Relaxed structures: amorphous Zr83Hf12Si5 oxide

A learned potential made each cell by melting and quenching, and DFT then relaxed it at 0 K.

A cell of the glass, with its volume free (Hf4O68Si2Zr28), relaxed in r2SCAN+rVV10:
102
Lattice="10.7613 0 0 0 10.7613 0 0 0 10.7613" pbc="T T T"
Zr 8.955 1.186 0.09
O 3.502 5.423 0.053
Zr 7.267 9.202 0.274
O 8.094 7.426 0.574
Zr 1.631 9.415 0.604
O 0.012 0.352 0.732
O 5.508 0.539 0.723
O 10.074 2.881 1.052
O 1.155 6.1 1.179
Zr 5.694 2.765 1.294
O 2.602 0.574 1.444
Zr 1.174 2.024 1.362
Zr 9.971 7.041 1.377
O 7.641 2.094 1.452
O 5.855 4.851 1.454
Zr 4.869 6.613 1.51
O 8.4 10.406 1.547
O 3.237 8.72 1.624
O 5.826 8.587 1.727
O 8.599 5.285 1.902
Zr 4.338 10.319 2.142
O 0.381 8.843 2.183
Zr 8.796 3.467 2.528
O 1.899 3.374 2.792
Hf 10.016 10.323 2.802
O 4.661 1.865 2.897
O 3.473 6.115 2.892
O 8.715 8.224 3.009
O 0.569 1.077 3.21
O 10.713 6.435 3.371
O 5.963 6.583 3.393
O 6.934 3.206 3.629
Zr 1.684 5.373 3.553
O 5.831 10.346 3.617
Zr 6.687 8.443 3.759
Zr 2.707 1.69 3.944
O 3.148 10.478 3.92
O 9.422 3.498 4.382
O 8.414 0.637 4.488
Zr 6.339 1.343 4.556
Hf 9.662 7.562 4.715
Zr 4.433 6.281 4.816
O 10.195 9.63 4.811
O 3.876 4.254 4.855
O 4.884 8.293 4.984
O 2.427 6.636 5.206
Zr 7.442 4.283 5.284
O 4.336 1.381 5.37
O 0.889 4.784 5.351
O 8.685 5.855 5.366
O 7.756 8.172 5.412
Si 9.403 0.052 5.681
O 2.045 2.279 5.741
Hf 4.288 10.08 5.677
O 10.498 1.177 6.099
O 6.023 5.64 6.144
O 6.307 10.651 6.065
O 6.187 2.835 6.196
Zr 10.496 3.379 6.188
Zr 4.078 3.148 6.486
O 2.434 10.047 6.62
O 9.912 7.61 6.747
O 8.493 3.423 6.809
Zr 1.519 6.001 7.049
Zr 7.989 6.895 7.117
O 8.809 10.216 7.06
Zr 1.47 0.993 7.403
O 2.745 4.421 7.441
O 6.194 7.838 7.54
O 10.488 4.99 7.606
O 3.576 6.977 7.716
O 4.601 9.974 7.733
O 1.168 7.859 7.917
Hf 6.859 9.867 7.912
O 0.562 2.674 8.012
O 3.291 1.873 8.215
Zr 7.087 3.081 8.344
O 5.045 4.055 8.285
Zr 5.32 6.2 8.333
Zr 2.874 8.843 8.328
O 6.33 1.211 8.528
O 7.389 5.405 8.506
Zr 10.181 8.841 8.514
O 0.598 10.452 8.646
O 8.25 8.222 8.708
O 8.956 2.612 9.338
O 1.502 5.418 9.345
Zr 3.103 3.737 9.401
Zr 10.533 4.01 9.446
Zr 4.638 0.614 9.579
O 5.834 9.553 9.709
O 8.269 10.509 9.669
O 2.956 10.237 9.84
O 2.452 7.767 10.208
O 6.799 3.576 10.303
O 5.769 6.661 10.274
O 1.467 3.058 10.394
O 9.553 5.507 10.365
O 10.638 8.319 10.495
O 4.273 2.549 10.586
Si 2.087 6.243 10.623
Zr 7.491 5.48 10.72

A cell of the glass, with its volume free (Hf4O66SiZr28), relaxed in r2SCAN+rVV10:
99
Lattice="10.6103 0 0 0 10.6103 0 0 0 10.6103" pbc="T T T"
O 8.775 0.082 0.015
O 8.769 2.883 0.138
Zr 6.856 3.885 0.201
O 3.144 2.916 0.261
O 1.83 6.414 0.391
O 2.036 0.081 0.785
Zr 1.821 4.461 0.809
Zr 7.115 7.12 0.786
Zr 0.088 10.217 0.782
O 6.051 2.121 0.925
O 10.3 4.789 0.894
Zr 10.469 7.016 0.884
Zr 7.112 0.338 1.316
O 5.977 5.203 1.467
Zr 3.597 9.717 1.648
Zr 4.336 2.673 1.95
O 8.703 6.701 2.107
Zr 9.634 3.051 2.2
O 0.235 8.582 2.17
O 3.366 4.603 2.311
O 10.505 0.885 2.42
O 1.101 3.292 2.422
O 5.525 10.164 2.375
O 6.102 7.614 2.532
O 3.436 7.775 2.486
O 3.384 1.164 2.601
O 8.103 1.727 2.6
O 8.049 9.848 2.824
O 0.692 6.095 2.873
Zr 4.686 6.176 2.918
O 8.44 4.261 3.35
O 2.249 9.809 3.292
O 5.491 3.149 3.514
Zr 1.568 1.069 3.74
Zr 1.599 7.93 3.705
Zr 1.768 4.552 4.03
Zr 9.218 6.185 3.967
Hf 6.466 9.162 3.991
Hf 9.028 0.617 4.143
O 2.933 6.196 4.318
O 10.291 2.328 4.386
O 2.589 2.75 4.456
O 5.554 5.596 4.732
O 7.756 7.564 4.663
Zr 6.734 3.85 4.781
O 0.14 10.415 4.943
O 0.073 4.798 5.048
O 10.547 7.413 5.039
O 5.278 0.026 5.081
O 7.749 10.203 5.383
O 8.016 2.183 5.492
O 5.24 8.068 5.473
O 2.568 8.336 5.513
O 2.536 0.622 5.74
O 8.173 5.195 5.83
Zr 3.673 2.396 6.149
Hf 9.666 3.325 6.162
O 3.131 4.41 6.213
Zr 3.74 6.596 6.171
O 5.656 2.706 6.253
Zr 3.879 9.692 6.252
Zr 7.005 7.032 6.448
Zr 6.621 0.838 6.587
Zr 0.74 10.39 6.948
Hf 10.556 6.773 6.963
O 10.574 1.788 7.148
O 1.995 6.357 7.278
O 5.414 5.948 7.382
O 0.064 4.663 7.453
O 4.89 0.244 7.635
O 8.706 7.402 7.551
O 0.781 8.438 7.572
O 3.827 8.168 7.816
O 6.569 8.687 7.8
O 2.887 2.523 7.986
O 8.7 3.289 8.146
Zr 2.062 4.41 8.056
O 9.666 10.198 8.078
O 2.359 10.392 8.22
O 7.449 0.637 8.415
Zr 8.237 9.082 8.922
Zr 9.285 1.485 8.972
Si 5.067 5.663 8.977
O 3.437 5.54 9.148
O 0.081 6.387 9.207
Zr 2.069 7.675 9.209
Zr 4.983 9.294 9.232
O 5.656 4.189 9.305
Zr 9.696 4.626 9.446
O 1.014 3.722 9.649
Zr 2.58 1.193 9.719
O 5.663 6.898 9.834
O 0.466 1.122 9.89
O 7.998 5.471 10.238
O 0.662 8.661 10.251
O 4.345 0.29 10.396
O 3.509 8.521 10.432
O 8.792 7.931 10.509
O 6.611 9.222 10.554

A cell of the glass, with its volume free (Hf4O68Si2Zr28), relaxed in r2SCAN+rVV10:
102
Lattice="10.6885 0 0 0 10.6885 0 0 0 10.6885" pbc="T T T"
Zr 4.033 1.427 0.227
O 2.007 2.873 0.21
Zr 6.659 9.834 0.326
O 6.377 2.217 0.639
O 4.967 5.097 0.924
O 2.472 0.389 1.121
O 0.016 4.189 1.134
O 7.534 8.337 1.246
O 10.542 1.456 1.324
Si 0.81 2.752 1.339
Zr 4.128 7.192 1.343
O 5.059 0.095 1.506
Hf 8.578 6.77 1.473
O 7.689 4.937 1.588
O 10.534 9.654 1.617
O 2.624 5.257 1.738
O 7.645 0.22 1.858
O 2.397 8.27 1.889
O 4.159 2.535 1.979
O 10.528 6.815 2.068
Zr 6.218 1.696 2.578
Zr 9.387 0.299 2.74
O 4.828 8.548 2.725
Zr 3.381 10.006 2.658
O 1.369 2.968 2.871
Zr 4.23 4.288 2.896
Zr 0.788 5.238 2.895
O 4.605 6.296 3.246
Zr 0.528 8.491 3.244
O 8.176 2.325 3.387
O 8.195 6.557 3.448
O 6.03 3.636 3.468
O 1.452 10.642 3.601
O 9.318 9.001 3.726
Zr 7.884 4.52 3.794
O 1.409 6.755 4.047
O 3.963 0.755 4.05
O 10.057 4.551 4.201
Zr 2.203 1.718 4.334
Si 4.45 7.579 4.31
O 6.427 0.706 4.361
O 3.251 3.658 4.575
O 9.641 0.718 4.746
O 3.482 8.913 4.713
O 5.835 8.088 4.985
Zr 7.885 7.626 5.169
O 6.968 5.571 5.31
O 0.69 8.824 5.391
Zr 7.937 1.584 5.457
O 3.645 6.564 5.455
Zr 5.277 10.187 5.516
O 7.45 9.662 5.797
O 8.341 3.547 5.939
O 9.565 6.645 5.94
O 1.082 1.814 5.992
Zr 1.747 7.262 6.084
Zr 10.185 4.771 6.313
O 1.528 5.161 6.274
Zr 10.578 10.39 6.322
Zr 3.659 4.667 6.355
O 5.381 3.492 6.486
O 3.94 0.64 6.746
O 6.423 0.944 6.932
O 8.99 0.994 7.204
Zr 6.889 4.888 7.26
O 7.317 7.165 7.262
O 9.346 9.161 7.425
O 4.947 5.753 7.578
O 5.315 9.142 7.565
O 1.451 10.542 7.573
O 2.998 3.323 7.735
O 2.823 8.071 7.7
O 0.463 6.966 7.825
Zr 7.416 9.973 7.801
Hf 1.459 1.966 7.998
Zr 4.981 2.128 7.959
O 8.979 5.224 8.017
O 10.647 3.406 8.147
Hf 3.468 10.013 8.275
Zr 9.132 7.362 8.366
O 6.934 3.068 8.563
Zr 5.577 7.336 8.796
Zr 8.833 1.9 9.05
O 2.96 1.192 9.123
O 7.362 8.535 9.29
O 5.176 0.319 9.441
O 0.067 1.15 9.412
O 6.68 5.715 9.388
Zr 1.678 7.513 9.361
O 7.913 0.296 9.667
O 4.599 3.246 9.798
Hf 10.206 4.696 9.768
O 1.408 5.425 9.798
O 0.047 8.648 9.807
O 2.507 9.336 9.941
O 3.597 6.603 9.974
O 8.748 3.443 10.315
O 9.341 6.417 10.252
Zr 3.185 4.615 10.462
Zr 6.661 4.061 10.625
O 5.187 8.33 10.642
Zr 0.802 10.349 10.672

A cell of the glass, with its volume free (Hf4O66SiZr28), relaxed in r2SCAN+rVV10:
99
Lattice="10.7033 0 0 0 10.7033 0 0 0 10.7033" pbc="T T T"
O 3.39 0.861 0.043
O 4.57 9.215 0.005
O 9.849 3.832 0.082
Zr 1.979 2.336 0.294
O 6.878 7.863 0.394
O 5.696 5.111 0.583
Zr 2.358 7.149 0.645
O 6.323 1.913 0.694
Hf 8.429 2.435 0.906
O 8.975 6.238 0.872
O 9.107 0.563 1.091
Zr 8.116 9.292 1.244
O 3.545 3.663 1.27
Hf 4.843 0.022 1.351
Zr 0.531 10.019 1.409
Zr 7.159 6.206 1.642
O 1.147 5.799 1.725
O 7.588 4.063 1.785
O 1.037 3.195 1.877
Zr 10.098 4.891 1.852
Zr 5.512 3.35 1.956
O 1.686 8.521 2.098
O 3.396 6.556 2.328
O 6.573 10.197 2.31
O 9.771 9.088 2.532
O 4.403 1.579 2.63
Zr 2.44 4.599 2.684
O 3.835 9.713 2.749
O 1.2 0.681 2.839
O 9.412 2.947 2.764
O 7.533 7.914 2.861
O 6.055 5.133 3.303
O 8.898 5.725 3.391
O 6.629 2.492 3.667
Zr 2.765 7.959 3.814
Zr 0.334 2.386 3.887
Zr 3.141 0.618 4.005
O 2.512 2.738 3.964
Zr 7.893 4.052 4.082
O 0.609 4.417 4.096
Zr 9.426 7.711 4.138
Hf 6.284 9.204 4.13
O 0.733 7.14 4.158
O 3.451 4.911 4.392
O 4.912 7.703 4.473
O 4.938 10.571 4.858
O 2.273 9.66 4.971
O 7.349 0.059 5.164
Zr 5.228 5.749 5.166
O 9.071 2.863 5.312
Si 3.427 3.378 5.266
O 7.678 8.181 5.324
Zr 5.88 1.624 5.396
O 5.065 3.612 5.395
O 10.119 9.401 5.388
O 0.873 1.389 5.661
O 7.18 5.293 5.725
O 2.64 6.916 5.691
O 3.709 1.745 5.756
Zr 0.832 5.727 5.753
O 9.68 6.529 5.976
O 2.39 3.954 6.405
Zr 8.445 9.764 6.536
Zr 1.022 10.177 6.455
O 6.723 2.38 7.09
O 10.68 4.026 7.217
O 4.657 5.728 7.183
Zr 8.813 2.76 7.317
Zr 7.972 6.431 7.345
Zr 1.469 2.52 7.552
Zr 3.126 6.977 7.649
O 8.137 0.598 7.813
O 1.176 6.244 7.794
O 7.558 8.499 7.822
O 1.886 8.783 7.78
O 2.197 0.641 7.935
O 10.177 9.749 7.956
O 10.374 1.703 8.148
O 8.463 4.564 8.237
O 4.374 8.459 8.224
O 5.191 0.062 8.619
O 9.482 6.816 8.668
O 6.499 6.501 8.854
Zr 6.344 1.583 9.032
O 5.126 3.167 9.139
Zr 10.429 5.017 9.083
Zr 0.29 8.122 9.056
Zr 3.288 10.032 9.126
Zr 6.165 8.64 9.342
O 1.634 3.453 9.378
Zr 5.121 5.125 9.357
Hf 9.441 0.339 9.493
O 8.294 2.155 9.63
O 3.461 6.276 9.707
O 7.4 10.238 10.1
O 0.763 6.509 10.216
O 1.823 8.975 10.337
O 9.888 9.2 10.526
O 0.609 0.868 10.588
